Relaxed structures: Fm-3m YN(100) on P63/mmc InGaO3(0001)

5 cells of YN(100) on 6 of InGaO3(0001), with [011] along [2-1-10]; the film is strained by −0.1% and −3.9% in the plane and +1.0% along its normal. The learned potential PET-MAD placed the film on the substrate, for up to three pairs of terminations. DFT then relaxed up to 6 Å on each side of the interface, with the rest of the substrate held and the rest of the film rigid, and the same atoms of each slab alone.

The interface (18 Ga, 18 In, 50 N, 54 O and 50 Y atoms), relaxed in r2SCAN+rVV10:
190
Lattice="-1.6608 2.8765 0 -14.9468 -8.6296 0 0 0 57.6" pbc="T T F"
O -13.682 -5.986 7.244
O -8.7 -3.109 7.244
O -3.718 -0.233 7.244
Ga -14.574 -4.582 7.944
Ga -9.592 -1.706 7.944
Ga -4.609 1.171 7.944
O -13.243 -7.645 9.726
O -8.26 -4.769 9.726
O -3.278 -1.892 9.726
O -11.667 -4.818 9.808
O -6.685 -1.941 9.808
O -1.703 0.936 9.808
In -10.007 -5.777 10.764
In -5.025 -2.9 10.764
In -0.042 -0.024 10.764
In -13.256 -5.734 10.92
In -8.274 -2.858 10.92
In -3.291 0.018 10.92
O -14.937 -6.705 11.851
O -11.636 -6.716 11.927
O -9.954 -3.828 11.851
O -6.654 -3.84 11.927
O -4.972 -0.952 11.851
O -1.672 -0.963 11.927
Ga -14.947 -6.712 13.845
Ga -11.625 -6.712 13.845
O -13.286 -5.753 13.845
O -9.964 -5.753 13.845
Ga -9.964 -3.835 13.845
Ga -6.643 -3.835 13.845
O -8.304 -2.876 13.845
O -4.982 -2.877 13.845
Ga -4.982 -0.959 13.845
Ga -1.661 -0.959 13.845
O -3.321 0 13.845
O 0 0 13.845
O -14.947 -6.712 15.8
O -11.625 -6.712 15.8
O -9.964 -3.835 15.8
O -6.643 -3.835 15.8
O -4.982 -0.959 15.8
O -1.661 -0.959 15.8
In -13.286 -5.753 16.851
In -9.964 -5.753 16.851
In -8.304 -2.876 16.851
In -4.982 -2.877 16.851
In -3.321 0 16.851
In 0 0 16.851
O -13.286 -7.671 17.903
O -11.625 -4.794 17.903
O -8.304 -4.794 17.903
O -6.643 -1.918 17.903
O -3.321 -1.918 17.903
O -1.661 0.959 17.903
Ga -13.286 -7.671 19.858
O -13.286 -5.753 19.858
O -9.964 -5.753 19.858
Ga -11.625 -4.794 19.858
Ga -8.304 -4.794 19.858
O -8.304 -2.876 19.858
O -4.982 -2.877 19.858
Ga -6.643 -1.918 19.858
Ga -3.321 -1.918 19.858
O -3.321 0 19.858
O 0 0 19.858
Ga -1.661 0.959 19.858
O -11.706 -4.784 21.768
O -8.261 -4.741 21.843
O -6.73 -1.936 21.779
O -4.98 0.919 21.795
O -14.921 -4.82 21.898
O -1.571 0.965 21.854
In -9.97 -5.746 22.662
In -6.634 -0.023 22.665
In -13.33 -5.794 22.882
In -3.298 -0.033 22.945
In -8.362 -2.806 22.967
In -1.705 2.772 23.06
O -10.028 -3.918 23.837
O -5.103 -1.147 23.926
O -3.407 1.825 23.883
O -14.798 -6.77 24.112
O -11.657 -6.172 24.103
O -6.698 -3.477 24.059
Ga -10.903 -4.861 25.293
Ga -5.947 -2.104 25.33
O -1.717 2.552 25.915
Ga -15.092 -7.092 26.012
O -11.485 -3.287 26.034
O -6.722 -0.628 26.185
N -14.673 -6.921 27.926
Y -2.269 2.13 28.096
Y -13.946 -4.631 28.189
Y -10.985 -2.955 28.206
Y -8.029 -1.269 28.194
Y -5.164 0.383 28.155
N -11.72 -5.274 28.326
N -8.684 -3.553 28.315
N -2.811 -0.122 28.274
N -5.716 -1.869 28.42
Y -14.734 -7.011 30.602
Y -11.694 -5.268 30.648
N -14.08 -4.72 30.56
Y -2.787 -0.126 30.624
N -2.069 2.216 30.578
Y -8.71 -3.557 30.666
N -11.06 -2.991 30.69
Y -5.742 -1.849 30.681
N -8.066 -1.272 30.69
N -5.067 0.464 30.67
N -14.711 -7.014 33.115
N -11.722 -5.288 33.115
Y -14.047 -4.713 33.115
N -8.732 -3.562 33.115
Y -11.057 -2.987 33.115
N -5.743 -1.836 33.115
Y -8.068 -1.261 33.115
N -2.754 -0.11 33.115
Y -5.079 0.465 33.115
Y -2.089 2.191 33.115
Y -14.711 -7.014 35.582
Y -11.722 -5.288 35.582
N -14.047 -4.713 35.582
Y -8.732 -3.562 35.582
N -11.057 -2.987 35.582
Y -5.743 -1.836 35.582
N -8.068 -1.261 35.582
Y -2.754 -0.11 35.582
N -5.079 0.465 35.582
N -2.089 2.191 35.582
N -14.711 -7.014 38.05
N -11.722 -5.288 38.05
Y -14.047 -4.713 38.05
N -8.732 -3.562 38.05
Y -11.057 -2.987 38.05
N -5.743 -1.836 38.05
Y -8.068 -1.261 38.05
N -2.754 -0.11 38.05
Y -5.079 0.465 38.05
Y -2.089 2.191 38.05
Y -14.711 -7.014 40.517
Y -11.722 -5.288 40.517
N -14.047 -4.713 40.517
Y -8.732 -3.562 40.517
N -11.057 -2.987 40.517
Y -5.743 -1.836 40.517
N -8.068 -1.261 40.517
Y -2.754 -0.11 40.517
N -5.079 0.465 40.517
N -2.089 2.191 40.517
N -14.711 -7.014 42.984
N -11.722 -5.288 42.984
Y -14.047 -4.713 42.984
N -8.732 -3.562 42.984
Y -11.057 -2.987 42.984
N -5.743 -1.836 42.984
Y -8.068 -1.261 42.984
N -2.754 -0.11 42.984
Y -5.079 0.465 42.984
Y -2.089 2.191 42.984
Y -14.711 -7.014 45.452
Y -11.722 -5.288 45.452
N -14.047 -4.713 45.452
Y -8.732 -3.562 45.452
N -11.057 -2.987 45.452
Y -5.743 -1.836 45.452
N -8.068 -1.261 45.452
Y -2.754 -0.11 45.452
N -5.079 0.465 45.452
N -2.089 2.191 45.452
N -14.713 -7.015 47.939
N -11.724 -5.289 47.939
Y -14.046 -4.715 47.924
N -8.734 -3.563 47.939
Y -11.057 -2.989 47.924
N -5.745 -1.837 47.939
Y -8.067 -1.263 47.924
N -2.756 -0.111 47.939
Y -5.078 0.463 47.924
Y -2.088 2.189 47.924
Y -14.713 -7.018 50.335
Y -11.723 -5.292 50.335
N -14.049 -4.716 50.285
Y -8.734 -3.567 50.335
N -11.059 -2.99 50.285
Y -5.744 -1.841 50.335
N -8.07 -1.264 50.285
Y -2.755 -0.115 50.335
N -5.081 0.461 50.285
N -2.091 2.187 50.285

The strained slab of Fm-3m YN(100) alone (50 N and 50 Y atoms), relaxed in r2SCAN+rVV10:
100
Lattice="-1.6608 2.8765 0 -14.9468 -8.6296 0 0 0 35.84" pbc="T T F"
N -14.729 -7.03 6.919
N -11.74 -5.304 6.919
Y -14.064 -4.73 6.87
N -8.751 -3.578 6.919
Y -11.075 -3.004 6.87
N -5.761 -1.853 6.919
Y -8.086 -1.278 6.87
N -2.772 -0.127 6.919
Y -5.096 0.448 6.87
Y -2.107 2.174 6.87
Y -14.728 -7.03 9.281
Y -11.739 -5.304 9.281
N -14.064 -4.726 9.266
Y -8.749 -3.578 9.281
N -11.074 -3 9.266
Y -5.76 -1.852 9.281
N -8.085 -1.274 9.266
Y -2.771 -0.126 9.281
N -5.096 0.452 9.266
N -2.106 2.178 9.266
N -14.727 -7.027 11.75
N -11.738 -5.301 11.75
Y -14.063 -4.725 11.75
N -8.748 -3.575 11.75
Y -11.073 -2.999 11.75
N -5.759 -1.849 11.75
Y -8.084 -1.274 11.75
N -2.769 -0.123 11.75
Y -5.095 0.452 11.75
Y -2.105 2.178 11.75
Y -14.727 -7.027 14.218
Y -11.738 -5.301 14.218
N -14.063 -4.725 14.218
Y -8.748 -3.575 14.218
N -11.073 -2.999 14.218
Y -5.759 -1.849 14.218
N -8.084 -1.274 14.218
Y -2.769 -0.123 14.218
N -5.095 0.452 14.218
N -2.105 2.178 14.218
N -14.727 -7.027 16.685
N -11.738 -5.301 16.685
Y -14.063 -4.725 16.685
N -8.748 -3.575 16.685
Y -11.073 -2.999 16.685
N -5.759 -1.849 16.685
Y -8.084 -1.274 16.685
N -2.769 -0.123 16.685
Y -5.095 0.452 16.685
Y -2.105 2.178 16.685
Y -14.727 -7.027 19.152
Y -11.738 -5.301 19.152
N -14.063 -4.725 19.152
Y -8.748 -3.575 19.152
N -11.073 -2.999 19.152
Y -5.759 -1.849 19.152
N -8.084 -1.274 19.152
Y -2.769 -0.123 19.152
N -5.095 0.452 19.152
N -2.105 2.178 19.152
N -14.727 -7.027 21.62
N -11.738 -5.301 21.62
Y -14.063 -4.725 21.62
N -8.748 -3.575 21.62
Y -11.073 -2.999 21.62
N -5.759 -1.849 21.62
Y -8.084 -1.274 21.62
N -2.769 -0.123 21.62
Y -5.095 0.452 21.62
Y -2.105 2.178 21.62
Y -14.727 -7.027 24.087
Y -11.738 -5.301 24.087
N -14.063 -4.725 24.087
Y -8.748 -3.575 24.087
N -11.073 -2.999 24.087
Y -5.759 -1.849 24.087
N -8.084 -1.274 24.087
Y -2.769 -0.123 24.087
N -5.095 0.452 24.087
N -2.105 2.178 24.087
N -14.729 -7.027 26.574
N -11.74 -5.302 26.574
Y -14.062 -4.728 26.559
N -8.75 -3.576 26.574
Y -11.072 -3.002 26.559
N -5.761 -1.85 26.574
Y -8.083 -1.276 26.559
N -2.772 -0.124 26.574
Y -5.094 0.45 26.559
Y -2.104 2.176 26.559
N -14.065 -4.729 28.921
N -11.075 -3.003 28.921
N -8.086 -1.277 28.921
N -5.097 0.449 28.921
N -2.107 2.175 28.921
Y -14.729 -7.031 28.97
Y -11.739 -5.305 28.97
Y -8.75 -3.579 28.97
Y -5.76 -1.853 28.97
Y -2.771 -0.127 28.97
